Relaxed structures from a DFT study of B on Ge's site at the 90° Shockley partial in Ge (Fd-3m)

They can include metastable forms and reference structures, such as a clean host or a free molecule. Learned potentials proposed many of the starting structures, and made any amorphous part.

The defect in the dipole's cell (BGe575, charge -1), relaxed in r2SCAN:
576
Lattice="19.6782 -19.7375 0.0104 21.9969 19.7375 -0.0297 0 0 16.0607" pbc="T T T"
Ge 20.504 -16.859 0.015
Ge 22.786 -16.019 0.013
Ge 15.733 -13.566 0.012
Ge 22.696 -13.561 0.01
Ge 18.052 -12.737 0.014
Ge 24.975 -12.693 0.007
Ge 10.993 -10.297 0.01
Ge 18.018 -10.269 0.01
Ge 24.951 -10.25 0.004
Ge 20.342 -9.448 0.008
Ge 20.374 -6.984 0.008
Ge 27.271 -6.989 -0.004
Ge 15.728 -6.159 0.001
Ge 22.699 -6.159 0.003
Ge 29.58 -6.192 0.018
Ge 8.605 -6.147 0.008
Ge 15.833 -3.688 0.002
Ge 22.804 -3.695 0.003
Ge 29.613 -3.745 0.026
Ge 3.826 -2.882 0.02
Ge 18.207 -2.875 0.001
Ge 25.135 -2.865 -0.009
Ge 18.523 -0.422 0.009
Ge 1.127 0.41 0.03
Ge 35.526 2.814 0.004
Ge 7.675 2.917 -0.005
Ge 21.152 2.879 -0.002
Ge 14.361 3.022 0.016
Ge 30.617 3.586 0.037
Ge 23.499 3.714 -0.002
Ge 37.827 3.703 -0.004
Ge 16.664 3.769 0.002
Ge 30.644 6.09 0.011
Ge 16.728 6.205 0.004
Ge 23.604 6.174 -0.006
Ge 32.993 6.934 -0.012
Ge 19.034 7.009 -0.007
Ge 25.948 6.977 -0.001
Ge 25.971 9.446 -0.007
Ge 19.057 9.457 -0.005
Ge 14.483 10.252 0.012
Ge 28.305 10.257 0.007
Ge 21.315 12.728 -0.016
Ge 28.282 12.736 -0.007
Ge 16.73 13.499 -0.02
Ge 23.619 13.556 -0.017
Ge 23.521 16.016 -0.015
Ge 18.905 16.813 -0.026
Ge 3.493 -0.418 0.081
Ge 7.95 0.448 0.071
Ge 14.442 12.684 0.054
Ge 31.925 -2.988 0.154
Ge 13.927 0.644 0.274
Ge 32.485 -0.645 0.683
Ge 11.606 0.649 1.304
Ge 34.797 -0.637 1.724
Ge 11.046 3.003 1.841
Ge 12.193 -6.084 1.943
Ge 12.232 -3.577 1.875
Ge 24.34 0.416 1.938
Ge 8.72 7.069 1.937
Ge 17.046 -16.863 2.022
Ge 19.339 -16.019 2.024
Ge 19.234 -13.56 2.018
Ge 26.127 -13.526 1.999
Ge 14.501 -12.796 2.018
Ge 21.537 -12.732 2.015
Ge 14.491 -10.298 2.01
Ge 21.503 -10.273 2.011
Ge 28.39 -10.246 1.982
Ge 16.834 -9.463 2.019
Ge 30.709 -9.495 2.002
Ge 9.83 -9.439 2.025
Ge 23.807 -9.437 2.012
Ge 30.69 -7.076 2.009
Ge 16.872 -6.982 2.022
Ge 23.835 -6.983 2.011
Ge 9.838 -6.928 2.012
Ge 19.219 -6.168 2.017
Ge 26.144 -6.16 2.003
Ge 5.03 -3.692 2.034
Ge 19.327 -3.699 2.021
Ge 26.234 -3.703 2.005
Ge 35.229 -3.026 2.009
Ge 21.676 -2.869 2.009
Ge 28.549 -2.908 2.042
Ge 7.352 -2.829 2.043
Ge 14.677 -2.815 1.987
Ge 21.967 -0.413 1.99
Ge 28.805 -0.446 1.959
Ge 17.494 0.428 2.039
Ge 39.367 0.407 1.986
Ge 4.265 2.885 2.014
Ge 17.721 2.885 2.015
Ge 24.655 2.869 1.994
Ge 34.171 3.527 2
Ge 27.051 3.649 1.989
Ge 20.043 3.712 2.01
Ge 6.51 3.768 1.98
Ge 13.275 3.9 1.997
Ge 27.123 6.131 1.996
Ge 34.155 6.051 1.992
Ge 20.147 6.169 2.007
Ge 13.305 6.305 2.01
Ge 29.486 6.921 2.037
Ge 15.616 7.036 2.014
Ge 22.467 7 2.005
Ge 29.499 9.426 2.014
Ge 15.624 9.463 2.025
Ge 22.494 9.461 2.004
Ge 17.918 10.278 2.008
Ge 24.817 10.277 2.002
Ge 17.87 12.72 2.006
Ge 24.79 12.744 2
Ge 20.159 13.544 2
Ge 27.11 13.576 2.003
Ge 20.054 15.994 1.991
Ge 22.331 16.839 1.992
Ge 22.018 19.302 2.002
Ge 32.979 -6.286 2.102
Ge 15.179 -0.383 2.085
Ge 4.668 0.432 2.088
Ge 31.707 2.763 2.113
Ge 32.962 -3.862 2.162
Ge 7.084 -0.357 2.196
Ge 31.101 0.354 2.414
Ge 11.742 -0.357 3.609
Ge 35.764 0.345 3.828
Ge 11.128 -2.765 3.91
Ge 38.18 -0.454 3.939
Ge 27.663 0.386 3.939
Ge 9.89 3.855 3.862
Ge 9.877 6.279 3.921
Ge 20.513 -16.855 4.031
Ge 22.792 -16.011 4.032
Ge 15.725 -13.586 4.02
Ge 22.691 -13.56 4.023
Ge 18.046 -12.751 4.023
Ge 24.979 -12.728 4.016
Ge 10.991 -10.304 4.033
Ge 18.019 -10.283 4.02
Ge 24.943 -10.283 4.014
Ge 20.342 -9.459 4.019
Ge 27.237 -9.463 3.995
Ge 13.324 -9.43 4.012
Ge 20.376 -6.995 4.019
Ge 27.236 -7.034 4.008
Ge 13.346 -6.924 3.987
Ge 29.548 -6.306 4.012
Ge 22.697 -6.162 4.017
Ge 8.675 -6.059 4.032
Ge 15.71 -6.13 4.027
Ge 29.572 -3.901 4.025
Ge 36.339 -3.78 4.045
Ge 22.801 -3.703 4.014
Ge 15.787 -3.647 4.035
Ge 8.666 -3.537 4.024
Ge 3.796 -2.892 4.032
Ge 18.183 -2.86 4.03
Ge 25.122 -2.872 4.011
Ge 3.475 -0.427 4.037
Ge 25.345 -0.411 3.991
Ge 1.148 0.419 4.011
Ge 20.875 0.424 4.034
Ge 28.158 2.818 4.039
Ge 35.487 2.818 3.98
Ge 14.297 2.911 3.982
Ge 21.165 2.88 4.016
Ge 7.623 3.016 4.015
Ge 16.61 3.715 4.019
Ge 23.513 3.71 4.004
Ge 37.809 3.681 3.988
Ge 16.706 6.169 4.022
Ge 23.616 6.176 4.011
Ge 32.993 6.922 4.012
Ge 19.016 6.986 4.018
Ge 25.964 6.982 4.002
Ge 12.166 7.073 4.015
Ge 19.047 9.438 4.017
Ge 12.171 9.492 4.026
Ge 25.991 9.462 4.009
Ge 21.352 10.262 4.048
Ge 28.329 10.291 4.015
Ge 21.306 12.717 4.015
Ge 28.33 12.789 4.007
Ge 16.729 13.516 4.029
Ge 23.608 13.545 4.011
Ge 23.501 16.002 4.001
Ge 18.911 16.827 4.008
Ge 18.503 -0.406 4.087
Ge 14.036 0.448 4.064
Ge 30.604 3.576 4.15
Ge 30.638 6.082 4.083
Ge 14.491 10.241 4.051
Ge 14.458 12.663 4.078
Ge 31.803 -3.006 4.182
Ge 8.05 0.626 4.301
Ge 31.238 -0.653 4.719
Ge 10.36 0.64 5.343
Ge 28.917 -0.643 5.749
Ge 39.351 0.405 5.942
Ge 10.926 2.982 5.871
Ge 17.017 -16.868 6.032
Ge 19.32 -16.031 6.036
Ge 19.223 -13.57 6.034
Ge 26.125 -13.511 6.039
Ge 14.55 -12.744 6.028
Ge 21.528 -12.743 6.032
Ge 14.522 -10.264 6.014
Ge 21.493 -10.285 6.03
Ge 28.389 -10.257 5.999
Ge 23.798 -9.457 6.021
Ge 30.691 -9.461 6.037
Ge 9.813 -9.447 6.045
Ge 16.857 -9.447 6.026
Ge 16.889 -6.976 6.023
Ge 23.817 -7.008 6.024
Ge 30.683 -7.04 6.045
Ge 9.834 -6.941 6.037
Ge 19.232 -6.163 6.025
Ge 26.123 -6.201 6.017
Ge 12.185 -6.093 6.011
Ge 26.182 -3.764 6.02
Ge 5.01 -3.718 6.029
Ge 19.343 -3.7 6.025
Ge 12.217 -3.589 5.986
Ge 28.486 -3.021 6.007
Ge 21.69 -2.866 6.024
Ge 35.174 -2.926 6.029
Ge 7.312 -2.828 6.02
Ge 34.894 -0.457 5.952
Ge 21.985 -0.411 6.037
Ge 24.315 0.448 6.023
Ge 4.271 2.896 6.029
Ge 17.711 2.88 6.029
Ge 24.622 2.909 6.039
Ge 13.237 3.745 5.999
Ge 20.041 3.711 6.022
Ge 27.002 3.695 6.023
Ge 34.313 3.662 6.025
Ge 6.521 3.791 6.044
Ge 34.227 6.139 6.015
Ge 13.274 6.191 6.007
Ge 20.15 6.172 6.03
Ge 27.101 6.162 6.027
Ge 8.734 7.047 5.956
Ge 15.583 6.992 6.032
Ge 22.477 6.997 6.026
Ge 29.463 9.452 6.047
Ge 24.811 10.252 6.025
Ge 17.88 12.681 6.022
Ge 24.779 12.721 6.02
Ge 20.171 13.511 6.047
Ge 27.096 13.553 6.014
Ge 20.067 15.979 6.024
Ge 22.338 16.842 6.011
Ge 22.037 19.31 5.982
Ge 32.983 -6.269 6.089
Ge 32.956 -3.847 6.142
Ge 14.631 -2.813 6.068
Ge 6.803 -0.388 6.128
Ge 4.499 0.428 6.069
Ge 17.324 0.435 6.096
Ge 31.989 2.799 6.138
Ge 29.455 6.964 6.055
Ge 15.631 9.431 6.059
Ge 22.484 9.456 6.097
Ge 17.945 10.242 6.051
Ge 14.897 -0.344 6.204
Ge 32.615 0.386 6.433
Ge 10.227 -0.391 7.622
Ge 10.845 -2.806 7.918
Ge 27.946 0.348 7.851
Ge 36.042 0.377 7.924
Ge 9.89 3.841 7.912
Ge 20.504 -16.859 8.045
Ge 22.785 -16.019 8.044
Ge 15.734 -13.566 8.042
Ge 22.696 -13.56 8.04
Ge 18.053 -12.737 8.044
Ge 24.975 -12.693 8.037
Ge 10.998 -10.297 8.047
Ge 18.02 -10.269 8.04
Ge 24.95 -10.25 8.033
Ge 13.337 -9.456 8.024
Ge 20.343 -9.449 8.038
Ge 27.252 -9.431 8.008
Ge 13.374 -6.966 8.001
Ge 20.375 -6.985 8.038
Ge 27.271 -6.991 8.025
Ge 8.599 -6.151 8.041
Ge 15.729 -6.158 8.033
Ge 22.7 -6.16 8.034
Ge 29.579 -6.192 8.047
Ge 36.326 -3.803 8.012
Ge 8.521 -3.674 8.03
Ge 15.835 -3.687 8.033
Ge 22.805 -3.697 8.035
Ge 18.207 -2.872 8.033
Ge 25.137 -2.869 8.025
Ge 18.525 -0.418 8.042
Ge 25.518 -0.423 7.959
Ge 38.345 -0.444 7.985
Ge 20.857 0.433 8.023
Ge 28.204 2.817 7.987
Ge 35.525 2.816 8.034
Ge 7.674 2.914 8.027
Ge 21.155 2.888 8.037
Ge 14.364 3.022 8.048
Ge 37.827 3.704 8.026
Ge 16.666 3.772 8.035
Ge 30.643 6.09 8.046
Ge 16.732 6.206 8.038
Ge 9.868 6.264 7.965
Ge 32.993 6.934 8.02
Ge 12.167 7.037 8.009
Ge 19.034 7.019 8.042
Ge 25.934 6.986 8.03
Ge 12.167 9.458 8.016
Ge 28.275 12.729 8.031
Ge 16.73 13.5 8.019
Ge 23.609 13.552 8.032
Ge 23.519 16.011 8.018
Ge 18.9 16.825 8.016
Ge 29.612 -3.745 8.056
Ge 3.822 -2.887 8.052
Ge 3.492 -0.421 8.112
Ge 1.127 0.41 8.061
Ge 7.947 0.443 8.104
Ge 30.618 3.586 8.069
Ge 23.487 3.758 8.051
Ge 23.577 6.233 8.083
Ge 19.13 9.463 8.064
Ge 25.904 9.452 8.083
Ge 14.469 10.253 8.054
Ge 28.258 10.253 8.06
Ge 14.44 12.685 8.088
Ge 21.335 12.652 8.056
Ge 31.924 -2.987 8.183
Ge 13.927 0.645 8.305
Ge 21.492 10.176 8.271
Ge 32.485 -0.644 8.712
Ge 11.606 0.648 9.334
Ge 34.795 -0.635 9.754
Ge 12.233 -3.576 9.905
Ge 11.046 3.002 9.871
Ge 19.235 -13.559 10.048
Ge 26.126 -13.527 10.029
Ge 14.502 -12.796 10.049
Ge 21.537 -12.732 10.045
Ge 14.497 -10.298 10.041
Ge 21.504 -10.273 10.042
Ge 28.382 -10.247 10.012
Ge 16.838 -9.463 10.05
Ge 30.697 -9.495 10.032
Ge 23.808 -9.437 10.043
Ge 30.687 -7.076 10.039
Ge 23.835 -6.985 10.041
Ge 9.837 -6.929 10.042
Ge 19.22 -6.167 10.048
Ge 26.145 -6.165 10.033
Ge 12.193 -6.083 9.973
Ge 26.236 -3.71 10.035
Ge 35.225 -3.024 10.039
Ge 21.677 -2.868 10.039
Ge 14.681 -2.809 10.017
Ge 21.968 -0.412 10.02
Ge 28.807 -0.447 9.99
Ge 24.339 0.421 9.968
Ge 39.368 0.414 10.016
Ge 4.264 2.884 10.045
Ge 17.744 2.91 10.046
Ge 24.651 2.877 10.024
Ge 34.171 3.529 10.03
Ge 27.048 3.656 10.019
Ge 6.509 3.767 10.01
Ge 20.067 3.763 10.041
Ge 13.275 3.9 10.027
Ge 27.112 6.139 10.027
Ge 34.156 6.052 10.023
Ge 20.215 6.233 10.037
Ge 13.304 6.305 10.041
Ge 15.614 7.036 10.044
Ge 8.718 7.068 9.968
Ge 22.473 7.303 10.035
Ge 29.489 9.427 10.044
B 22.497 9.457 10.035
Ge 24.528 10.177 10.033
Ge 17.92 10.268 10.039
Ge 17.88 12.713 10.037
Ge 24.751 12.665 10.031
Ge 20.17 13.542 10.03
Ge 27.072 13.537 10.033
Ge 20.053 15.992 10.022
Ge 22.329 16.841 10.023
Ge 22.016 19.303 10.032
Ge 17.046 -16.858 10.052
Ge 19.34 -16.018 10.054
Ge 9.824 -9.439 10.055
Ge 16.874 -6.982 10.052
Ge 32.975 -6.283 10.133
Ge 5.012 -3.721 10.065
Ge 19.328 -3.698 10.051
Ge 28.55 -2.909 10.072
Ge 7.336 -2.846 10.074
Ge 15.187 -0.375 10.115
Ge 4.665 0.431 10.118
Ge 17.503 0.446 10.069
Ge 31.709 2.762 10.144
Ge 29.478 6.921 10.068
Ge 15.624 9.463 10.056
Ge 32.959 -3.86 10.192
Ge 7.076 -0.368 10.226
Ge 31.102 0.353 10.445
Ge 11.743 -0.358 11.638
Ge 21.483 10.167 11.795
Ge 11.125 -2.766 11.938
Ge 35.762 0.348 11.857
Ge 9.888 3.854 11.892
Ge 24.979 -12.728 12.047
Ge 24.942 -10.283 12.046
Ge 20.343 -9.459 12.05
Ge 27.235 -9.464 12.028
Ge 13.327 -9.43 12.039
Ge 20.377 -6.996 12.049
Ge 27.236 -7.036 12.04
Ge 13.348 -6.924 12.015
Ge 29.547 -6.307 12.043
Ge 22.697 -6.163 12.047
Ge 22.802 -3.704 12.043
Ge 25.123 -2.877 12.038
Ge 25.348 -0.417 12.014
Ge 38.177 -0.447 11.966
Ge 1.147 0.42 12.041
Ge 27.664 0.387 11.968
Ge 35.487 2.82 12.01
Ge 14.3 2.911 12.01
Ge 21.168 2.888 12.039
Ge 7.623 3.012 12.043
Ge 16.612 3.718 12.046
Ge 37.809 3.682 12.02
Ge 23.502 3.754 12.011
Ge 16.71 6.17 12.048
Ge 23.588 6.236 11.982
Ge 9.875 6.278 11.952
Ge 32.992 6.922 12.041
Ge 19.017 6.996 12.029
Ge 25.949 6.992 12.033
Ge 12.163 7.072 12.045
Ge 19.121 9.443 12.008
Ge 25.923 9.468 11.979
Ge 28.283 10.287 12.022
Ge 21.325 12.642 12.004
Ge 28.322 12.782 12.029
Ge 23.598 13.541 12.023
Ge 23.498 15.998 12.029
Ge 18.906 16.838 12.027
Ge 20.513 -16.855 12.062
Ge 22.791 -16.011 12.062
Ge 15.726 -13.586 12.051
Ge 22.691 -13.56 12.054
Ge 18.047 -12.752 12.053
Ge 10.997 -10.304 12.056
Ge 18.02 -10.284 12.051
Ge 8.668 -6.063 12.059
Ge 15.711 -6.129 12.057
Ge 29.572 -3.901 12.056
Ge 36.338 -3.779 12.073
Ge 15.789 -3.645 12.064
Ge 8.662 -3.54 12.052
Ge 3.792 -2.896 12.06
Ge 18.184 -2.857 12.058
Ge 3.474 -0.43 12.066
Ge 18.504 -0.402 12.115
Ge 14.037 0.449 12.093
Ge 20.875 0.431 12.061
Ge 28.159 2.819 12.064
Ge 30.637 6.081 12.109
Ge 12.161 9.491 12.053
Ge 14.477 10.243 12.07
Ge 14.456 12.664 12.105
Ge 16.728 13.516 12.05
Ge 31.802 -3.005 12.213
Ge 30.605 3.575 12.179
Ge 8.048 0.621 12.328
Ge 31.238 -0.653 12.75
Ge 10.36 0.64 13.371
Ge 28.916 -0.642 13.778
Ge 10.925 2.982 13.9
Ge 14.522 -10.264 14.044
Ge 28.389 -10.257 14.032
Ge 26.123 -6.201 14.048
Ge 12.185 -6.093 14.039
Ge 12.218 -3.588 14.014
Ge 28.487 -3.021 14.038
Ge 7.312 -2.828 14.049
Ge 34.894 -0.457 13.982
Ge 24.315 0.448 14.036
Ge 39.35 0.405 13.971
Ge 24.622 2.909 14.034
Ge 13.236 3.745 14.027
Ge 20.041 3.711 14.046
Ge 27.002 3.695 14.048
Ge 34.227 6.139 14.044
Ge 13.274 6.191 14.036
Ge 20.15 6.172 14.039
Ge 27.1 6.163 14.045
Ge 8.734 7.048 13.987
Ge 22.477 6.997 14.035
Ge 22.484 9.457 13.965
Ge 29.463 9.452 14.042
Ge 17.946 10.241 14.019
Ge 24.811 10.252 14.033
Ge 17.88 12.681 14.042
Ge 24.779 12.721 14.03
Ge 20.171 13.511 14.012
Ge 27.096 13.553 14.038
Ge 20.067 15.98 14.026
Ge 22.339 16.843 14.036
Ge 22.036 19.31 14.011
Ge 17.017 -16.868 14.063
Ge 19.32 -16.031 14.067
Ge 19.223 -13.57 14.065
Ge 26.125 -13.512 14.069
Ge 14.55 -12.743 14.058
Ge 21.528 -12.743 14.063
Ge 21.493 -10.285 14.061
Ge 23.798 -9.457 14.053
Ge 30.691 -9.462 14.068
Ge 9.813 -9.447 14.059
Ge 16.857 -9.447 14.056
Ge 16.889 -6.976 14.052
Ge 23.817 -7.008 14.055
Ge 30.683 -7.04 14.075
Ge 9.834 -6.941 14.061
Ge 32.983 -6.269 14.118
Ge 19.232 -6.163 14.054
Ge 26.182 -3.763 14.05
Ge 5.01 -3.718 14.057
Ge 19.343 -3.7 14.053
Ge 21.69 -2.865 14.051
Ge 35.174 -2.926 14.057
Ge 14.631 -2.813 14.097
Ge 21.985 -0.411 14.061
Ge 4.499 0.428 14.097
Ge 17.324 0.435 14.125
Ge 4.271 2.897 14.058
Ge 17.711 2.88 14.057
Ge 34.313 3.661 14.056
Ge 6.521 3.79 14.072
Ge 15.583 6.992 14.055
Ge 29.455 6.964 14.081
Ge 15.631 9.431 14.061
Ge 32.956 -3.847 14.172
Ge 6.803 -0.388 14.159
Ge 14.897 -0.344 14.233
Ge 31.989 2.798 14.167
Ge 32.615 0.385 14.464
Ge 10.229 -0.39 15.651
Ge 10.848 -2.804 15.946
Ge 27.946 0.348 15.88
Ge 9.892 3.842 15.941
Ge 27.254 -9.431 16.041
Ge 13.372 -6.966 16.03
Ge 36.328 -3.804 16.039
Ge 38.347 -0.452 16.012
Ge 25.515 -0.416 15.982
Ge 20.857 0.426 16.049
Ge 36.044 0.374 15.954
Ge 28.203 2.816 16.013
Ge 9.87 6.265 15.995
Ge 12.17 7.038 16.038
Ge 12.177 9.459 16.042
Ge 21.362 10.274 16.018
Ge 13.334 -9.456 16.051
Ge 8.525 -3.67 16.058
